Relaxed structures: I4/mcm W5Si3(100) on Im-3m Nb(110)

2 cells of W5Si3(100) on 12 of Nb(110), with [010] along [1-10]; the film is strained by +0.3% and −2.9% in the plane and +1.1% along its normal. The learned potential PET-MAD placed the film on the substrate, for up to three pairs of terminations. DFT then relaxed up to 6 Å on each side of the interface, with the rest of the substrate held and the rest of the film rigid, and the same atoms of each slab alone.

The interface (60 Nb, 36 Si and 60 W atoms), relaxed in r2SCAN+rVV10:
156
Lattice="-7.6077 5.3795 0 -5.7058 -8.0692 0 0 0 38.4" pbc="T T F"
Nb -6.659 -5.383 6.508
Nb -3.806 -5.383 6.508
Nb -10.463 -2.694 6.508
Nb -7.61 -2.694 6.508
Nb -4.757 -2.694 6.508
Nb -1.904 -2.694 6.508
Nb -8.561 -0.004 6.508
Nb -5.708 -0.004 6.508
Nb -2.855 -0.004 6.508
Nb -0.002 -0.004 6.508
Nb -6.659 2.686 6.508
Nb -3.806 2.686 6.508
Nb -4.757 -6.726 8.733
Nb -8.561 -4.036 8.733
Nb -5.708 -4.036 8.733
Nb -2.855 -4.036 8.733
Nb -9.512 -1.346 8.733
Nb -6.659 -1.346 8.733
Nb -3.806 -1.346 8.733
Nb -0.953 -1.346 8.733
Nb -7.61 1.343 8.733
Nb -4.757 1.343 8.733
Nb -1.904 1.343 8.733
Nb -5.708 4.033 8.733
Nb -6.657 -5.38 11.081
Nb -3.804 -5.38 11.081
Nb -10.461 -2.69 11.081
Nb -7.608 -2.69 11.081
Nb -4.755 -2.69 11.081
Nb -1.902 -2.69 11.081
Nb -8.559 0 11.081
Nb -5.706 0 11.081
Nb -2.853 0 11.081
Nb 0 0 11.081
Nb -6.657 2.69 11.081
Nb -3.804 2.69 11.081
Nb -7.556 -6.572 13.168
Nb -3.926 -1.406 13.185
Nb -8.499 4.02 13.231
Nb -12.29 -1.332 13.329
Nb -10.443 1.298 13.317
Nb -5.788 -3.967 13.413
Nb -4.908 1.472 13.394
Nb -11.307 -4.016 13.53
Nb -7.588 1.25 13.516
Nb -8.63 -3.933 13.613
Nb -9.458 -1.373 13.621
Nb -6.79 -1.31 13.595
Nb -3.154 0.27 14.986
Nb -1.81 -2.48 15.309
Nb -0.109 -0.125 15.362
Nb -6.825 -5.448 15.613
Nb -3.809 -5.319 15.613
Nb -4.724 -2.448 15.602
Nb -6.647 2.654 15.954
Nb -5.749 0.127 16.102
Nb -8.629 0.034 16.204
Nb -3.927 2.728 16.153
Nb -7.631 -2.704 16.339
Nb -10.496 -2.589 16.253
W -2.457 -0.15 17.356
W -5.514 -6.942 17.512
W -2.787 -3.112 17.498
W -5.309 -4.208 17.558
Si -8.077 3.813 18.05
Si -7.656 -5.549 18.139
Si -4.782 -1.544 18.142
Si -10.753 -0.355 18.127
W -3.978 0.921 19.125
W -11.626 -2.724 19.197
W -8.79 1.273 19.182
W -6.809 -3.136 19.281
Si -9.225 -2.94 19.492
Si -7.79 -0.918 19.532
Si -6.378 1.11 19.587
Si -4.962 3.12 19.579
W -5.417 -5.632 19.938
W -3.982 -3.619 19.934
W -2.591 -1.579 19.855
W -1.169 0.444 19.861
W -8.264 -5.146 20.61
W -5.387 -1.093 20.607
W -10.192 -0.74 20.626
W -7.377 3.323 20.561
Si -5.994 -3.702 21.541
Si -12.469 -2.199 21.504
Si -3.156 0.334 21.488
Si -9.573 1.892 21.5
W -10.461 -3.579 21.961
W -7.996 -2.291 21.961
W -7.604 0.464 21.961
W -5.133 1.736 21.954
W -1.278 -0.991 22.54
W -6.716 -6.231 22.554
W -4.122 -5.03 22.566
W -3.853 -2.182 22.554
Si -8.664 -4.84 23.088
Si -9.786 -1.03 23.094
Si -5.814 -0.81 23.087
Si -6.934 3.007 23.068
W -6.409 -3.406 23.953
W -12.038 -2.46 23.951
W -3.557 0.629 23.953
W -9.185 1.574 23.951
Si -5.423 -5.625 24.702
Si -3.994 -3.608 24.703
W -9.226 -2.937 24.703
Si -2.57 -1.59 24.702
W -7.803 -0.919 24.701
Si -1.141 0.426 24.703
W -6.373 1.098 24.703
W -4.95 3.115 24.701
W -7.839 -5.427 25.45
W -4.987 -1.392 25.45
W -10.612 -0.442 25.453
W -7.759 3.593 25.453
Si -11.224 -3.042 26.319
Si -7.231 -2.83 26.32
Si -8.371 0.993 26.319
Si -4.378 1.205 26.32
W -5.561 -7.036 26.841
W -5.281 -4.208 26.843
W -2.708 -3.002 26.841
W -2.428 -0.173 26.843
W -9.425 -4.306 27.462
W -9.028 -1.561 27.462
W -6.572 -0.272 27.462
W -6.176 2.474 27.462
Si -7.437 -5.717 27.867
Si -4.584 -1.682 27.867
Si -11.019 -0.157 27.866
Si -8.166 3.878 27.866
W -6.835 -3.111 28.791
W -11.613 -2.757 28.788
W -3.982 0.924 28.791
W -8.76 1.278 28.788
W -5.423 -5.624 29.474
W -3.993 -3.607 29.473
W -2.57 -1.589 29.474
W -1.14 0.427 29.473
Si -9.225 -2.936 29.862
Si -7.799 -0.92 29.859
Si -6.372 1.098 29.862
Si -4.946 3.115 29.859
W -8.175 -5.191 30.192
W -5.322 -1.157 30.192
W -10.273 -0.68 30.186
W -7.42 3.355 30.186
Si -6.173 -3.58 31.215
Si -12.275 -2.295 31.21
Si -3.32 0.455 31.215
Si -9.422 1.74 31.21
W -6.62 -6.277 31.885
W -4.205 -4.959 31.884
W -3.767 -2.242 31.885
W -1.352 -0.924 31.884

The strained slab of I4/mcm W5Si3(100) alone (36 Si and 60 W atoms), relaxed in r2SCAN+rVV10:
96
Lattice="-7.6077 5.3795 0 -5.7058 -8.0692 0 0 0 28" pbc="T T F"
W -5.556 -6.994 6.823
W -5.25 -4.184 6.823
W -2.703 -2.96 6.823
W -2.397 -0.15 6.823
Si -7.55 -5.582 7.36
Si -4.697 -1.548 7.36
Si -10.862 -0.215 7.36
Si -8.009 3.819 7.36
W -6.754 -3.119 8.506
W -11.658 -2.679 8.505
W -3.901 0.915 8.506
W -8.805 1.356 8.505
Si -9.206 -2.899 8.862
Si -7.78 -0.882 8.86
Si -6.353 1.135 8.861
Si -4.927 3.153 8.86
W -5.402 -5.589 9.168
W -3.976 -3.571 9.168
W -2.549 -1.554 9.168
W -1.123 0.463 9.168
W -8.217 -5.111 9.875
W -5.364 -1.077 9.875
W -10.195 -0.687 9.875
W -7.343 3.348 9.875
Si -5.976 -3.67 10.81
Si -12.436 -2.129 10.809
Si -3.123 0.365 10.81
Si -9.584 1.906 10.809
W -10.437 -3.543 11.248
W -7.975 -2.256 11.249
W -7.584 0.492 11.248
W -5.122 1.779 11.249
W -6.698 -6.185 11.835
W -4.106 -4.992 11.835
W -3.845 -2.15 11.835
W -1.253 -0.958 11.835
Si -8.648 -4.807 12.375
Si -9.768 -0.994 12.375
Si -5.795 -0.773 12.375
Si -6.915 3.04 12.375
W -6.39 -3.371 13.25
W -12.019 -2.425 13.248
W -3.537 0.664 13.25
W -9.166 1.609 13.248
Si -5.403 -5.59 13.999
Si -3.975 -3.573 13.999
W -9.206 -2.902 14
Si -2.55 -1.555 13.999
W -7.784 -0.885 13.997
Si -1.122 0.461 13.999
W -6.354 1.132 14
W -4.931 3.15 13.997
W -7.82 -5.392 14.746
W -4.967 -1.357 14.746
W -10.593 -0.407 14.749
W -7.74 3.628 14.749
Si -11.204 -3.007 15.616
Si -7.212 -2.795 15.617
Si -8.351 1.028 15.616
Si -4.359 1.24 15.617
W -5.542 -7.002 16.137
W -5.261 -4.173 16.14
W -2.689 -2.967 16.137
W -2.409 -0.139 16.14
W -9.405 -4.271 16.759
W -9.009 -1.526 16.759
W -6.552 -0.237 16.759
W -6.156 2.509 16.759
Si -7.417 -5.682 17.163
Si -4.564 -1.647 17.163
Si -11 -0.122 17.162
Si -8.147 3.913 17.162
W -6.815 -3.076 18.087
W -11.594 -2.722 18.085
W -3.962 0.959 18.087
W -8.741 1.313 18.085
W -5.403 -5.589 18.77
W -3.974 -3.573 18.77
W -2.55 -1.555 18.77
W -1.121 0.462 18.77
Si -9.206 -2.901 19.158
Si -7.78 -0.885 19.156
Si -6.353 1.133 19.158
Si -4.927 3.15 19.156
W -8.156 -5.157 19.489
W -5.303 -1.122 19.489
W -10.254 -0.645 19.483
W -7.401 3.389 19.483
Si -6.153 -3.545 20.512
Si -12.256 -2.26 20.506
Si -3.3 0.489 20.512
Si -9.403 1.775 20.506
W -6.601 -6.242 21.181
W -4.186 -4.924 21.181
W -3.748 -2.208 21.181
W -1.333 -0.889 21.181
